Relaxed structures: I4/mmm SnF4(001) on F-43m GaAs(110)

4 cells of SnF4(001) on 3 of GaAs(110), with [110] along [001]; the film is strained by +4.2% and −1.7% in the plane and +0.0% along its normal. The learned potential PET-MAD placed the film on the substrate, for up to three pairs of terminations. DFT then relaxed up to 6 Å on each side of the interface, with the rest of the substrate held and the rest of the film rigid, and the same atoms of each slab alone.

The interface (36 As, 80 F, 36 Ga and 20 Sn atoms), relaxed in r2SCAN+rVV10:
172
Lattice="0 5.6497 0 -11.9848 0 0 0 0 57.6" pbc="T T F"
As -7.998 1.229 6.859
As -4.003 1.229 6.859
As -0.008 1.229 6.859
Ga -9.995 2.421 7.528
Ga -6 2.421 7.528
Ga -2.005 2.421 7.528
Ga -7.991 0.015 9.012
Ga -3.996 0.015 9.012
Ga -0.001 0.015 9.012
As -9.99 4.246 9.112
As -5.995 4.246 9.112
As -2 4.246 9.112
As -7.991 1.387 11.078
As -3.996 1.387 11.078
As -0.001 1.387 11.078
Ga -9.987 2.811 11.11
Ga -5.992 2.811 11.11
Ga -1.998 2.811 11.11
Ga -7.99 0 13.091
Ga -3.995 0 13.091
Ga 0 0 13.091
As -9.987 4.237 13.091
As -5.992 4.237 13.091
As -1.997 4.237 13.091
As -7.99 1.412 15.089
As -3.995 1.412 15.089
As 0 1.412 15.089
Ga -9.987 2.825 15.089
Ga -5.992 2.825 15.089
Ga -1.997 2.825 15.089
Ga -7.99 0 17.087
Ga -3.995 0 17.087
Ga 0 0 17.087
As -9.987 4.237 17.087
As -5.992 4.237 17.087
As -1.997 4.237 17.087
As -7.99 1.412 19.084
As -3.995 1.412 19.084
As 0 1.412 19.084
Ga -9.987 2.825 19.084
Ga -5.992 2.825 19.084
Ga -1.997 2.825 19.084
Ga -7.99 0 21.081
Ga -3.995 0 21.081
Ga 0 0 21.081
As -9.987 4.237 21.081
As -5.992 4.237 21.081
As -1.997 4.237 21.081
As -7.99 1.412 23.079
As -3.995 1.412 23.079
As 0 1.412 23.079
Ga -9.987 2.825 23.079
Ga -5.992 2.825 23.079
Ga -1.997 2.825 23.079
As -9.987 4.213 25.098
As -5.995 4.216 25.091
As -1.996 4.218 25.085
Ga -11.979 5.641 25.071
Ga -7.993 5.644 25.076
Ga -3.997 5.634 25.061
As -7.988 1.439 27.068
As -3.995 1.409 27.055
As -0.002 1.425 27.066
Ga -2.005 2.838 27.141
Ga -5.982 2.847 27.16
Ga -9.991 2.858 27.185
Ga -3.99 5.235 28.65
Ga -7.975 5.27 28.672
Ga -0.021 5.252 28.666
As -5.989 4.048 29.302
As -2.005 4.018 29.288
As -9.985 4.095 29.313
F -4.377 2.356 31.67
F -7.513 5.422 31.682
F -10.49 2.286 31.757
F -1.341 5.472 31.758
F -5.934 3.885 33.409
F -5.93 1.05 33.524
F -11.925 3.88 33.522
F -8.931 3.873 33.462
F -2.925 3.89 33.452
F -2.942 1.046 33.588
F -8.917 1.06 33.617
Sn -10.43 2.458 33.633
Sn -4.429 2.466 33.552
Sn -7.434 5.294 33.569
Sn -1.432 5.3 33.636
F -11.928 1.056 33.703
F -4.455 2.527 35.434
F -10.4 2.531 35.515
F -7.426 2.454 35.51
F -1.442 2.458 35.511
F -7.397 5.234 35.451
F -1.471 5.233 35.518
F -10.418 5.304 35.512
F -4.438 5.312 35.51
F -11.924 1.057 37.407
F -8.926 1.057 37.406
F -5.932 1.057 37.407
F -2.934 1.057 37.406
Sn -7.428 2.471 37.407
Sn -1.436 2.471 37.407
F -11.922 3.882 37.406
F -8.928 3.882 37.407
F -5.93 3.882 37.406
F -2.935 3.882 37.407
Sn -10.424 5.295 37.407
Sn -4.432 5.295 37.407
F -10.426 2.47 39.312
F -7.429 2.468 39.303
F -4.434 2.47 39.312
F -1.437 2.468 39.303
F -10.426 5.293 39.303
F -7.43 5.295 39.312
F -4.433 5.293 39.303
F -1.437 5.295 39.312
F -11.922 1.057 41.209
F -8.928 1.057 41.209
F -5.93 1.057 41.209
F -2.935 1.057 41.209
Sn -10.424 2.471 41.209
Sn -4.432 2.471 41.209
F -11.924 3.882 41.209
F -8.926 3.882 41.209
F -5.932 3.882 41.209
F -2.934 3.882 41.209
Sn -7.428 5.295 41.209
Sn -1.436 5.295 41.209
F -10.426 2.468 43.106
F -7.43 2.47 43.115
F -4.433 2.468 43.106
F -1.437 2.47 43.115
F -10.426 5.295 43.115
F -7.429 5.293 43.106
F -4.434 5.295 43.115
F -1.437 5.293 43.106
F -11.924 1.057 45.011
F -8.926 1.057 45.011
F -5.932 1.057 45.011
F -2.934 1.057 45.011
Sn -7.428 2.471 45.012
Sn -1.436 2.471 45.012
F -11.922 3.882 45.011
F -8.928 3.882 45.011
F -5.93 3.882 45.011
F -2.935 3.882 45.011
Sn -10.424 5.295 45.012
Sn -4.432 5.295 45.012
F -10.449 2.468 46.93
F -7.437 2.462 46.911
F -4.457 2.468 46.93
F -1.444 2.462 46.911
F -10.433 5.287 46.911
F -7.453 5.293 46.93
F -4.441 5.287 46.911
F -1.461 5.293 46.93
F -11.909 1.066 48.821
F -8.94 1.05 48.813
F -5.917 1.066 48.821
F -2.948 1.05 48.813
Sn -10.423 2.465 48.811
Sn -4.431 2.465 48.811
F -11.937 3.875 48.813
F -8.913 3.891 48.821
F -5.944 3.875 48.813
F -2.921 3.891 48.821
Sn -7.427 5.29 48.811
Sn -1.435 5.29 48.811
F -10.424 2.466 50.704
F -4.432 2.466 50.704
F -7.428 5.291 50.704
F -1.436 5.291 50.704

The strained slab of I4/mmm SnF4(001) alone (80 F and 20 Sn atoms), relaxed in r2SCAN+rVV10:
100
Lattice="0 5.6497 0 -11.9848 0 0 0 0 33.6" pbc="T T F"
F -10.426 2.459 7.375
F -4.433 2.46 7.375
F -7.428 5.285 7.374
F -1.432 5.284 7.374
F -11.923 1.047 9.224
F -8.927 1.046 9.222
F -5.93 1.045 9.224
F -2.934 1.045 9.223
Sn -10.424 2.459 9.243
Sn -4.432 2.458 9.242
F -11.923 3.871 9.225
F -8.925 3.87 9.226
F -5.931 3.871 9.227
F -2.933 3.871 9.225
Sn -7.428 5.283 9.242
Sn -1.435 5.283 9.242
F -10.422 2.456 11.129
F -4.432 2.455 11.128
F -7.426 5.276 11.128
F -1.438 5.279 11.128
F -7.427 2.481 11.175
F -1.435 2.477 11.174
F -10.424 5.301 11.174
F -4.432 5.301 11.173
F -11.923 1.059 13.06
F -8.925 1.059 13.06
F -5.93 1.059 13.06
F -2.933 1.059 13.06
Sn -7.427 2.473 13.06
Sn -1.434 2.473 13.06
F -11.921 3.884 13.06
F -8.927 3.883 13.06
F -5.929 3.884 13.06
F -2.934 3.883 13.06
Sn -10.423 5.297 13.06
Sn -4.431 5.297 13.06
F -10.425 2.472 14.966
F -7.428 2.47 14.956
F -4.432 2.472 14.966
F -1.436 2.47 14.956
F -10.425 5.294 14.956
F -7.429 5.297 14.966
F -4.432 5.294 14.956
F -1.436 5.297 14.966
F -11.921 1.059 16.862
F -8.927 1.059 16.862
F -5.929 1.059 16.862
F -2.934 1.059 16.862
Sn -10.423 2.473 16.863
Sn -4.431 2.473 16.863
F -11.923 3.883 16.862
F -8.925 3.884 16.862
F -5.93 3.883 16.862
F -2.933 3.884 16.862
Sn -7.427 5.297 16.863
Sn -1.434 5.297 16.863
F -10.425 2.47 18.759
F -7.429 2.472 18.768
F -4.432 2.47 18.759
F -1.436 2.472 18.768
F -10.425 5.297 18.768
F -7.428 5.294 18.759
F -4.432 5.297 18.768
F -1.436 5.294 18.759
F -11.923 1.059 20.665
F -8.925 1.059 20.665
F -5.93 1.059 20.665
F -2.933 1.059 20.665
Sn -7.427 2.473 20.665
Sn -1.434 2.473 20.665
F -11.921 3.884 20.665
F -8.927 3.883 20.665
F -5.929 3.884 20.665
F -2.934 3.883 20.665
Sn -10.423 5.297 20.665
Sn -4.431 5.297 20.665
F -10.448 2.47 22.583
F -7.436 2.464 22.564
F -4.456 2.47 22.583
F -1.443 2.464 22.564
F -10.432 5.289 22.564
F -7.452 5.295 22.583
F -4.439 5.289 22.564
F -1.46 5.295 22.583
F -11.908 1.068 24.474
F -8.939 1.052 24.467
F -5.916 1.068 24.474
F -2.947 1.052 24.467
Sn -10.422 2.467 24.464
Sn -4.43 2.467 24.464
F -11.935 3.877 24.467
F -8.912 3.893 24.474
F -5.943 3.877 24.467
F -2.92 3.893 24.474
Sn -7.426 5.292 24.464
Sn -1.433 5.292 24.464
F -10.423 2.468 26.357
F -4.431 2.468 26.357
F -7.427 5.293 26.357
F -1.435 5.293 26.357
